Relaxed crystal structures

AgGa3As2Se2 (Fmm2), relaxed in r2SCAN:
{"group": "Fmm2", "cell": {"a": 8.313, "b": 8.122, "c": 11.337}, "sites": [["Ag", "4a", 0, 0, 0], ["Ga", "4a", 0, 0, 0.5066], ["Ga", "8b", 0.25, 0.25, 0.2376], ["As", "8d", 0.2548, 0, 0.1205], ["Se", "8c", 0, 0.265, 0.8659]]}
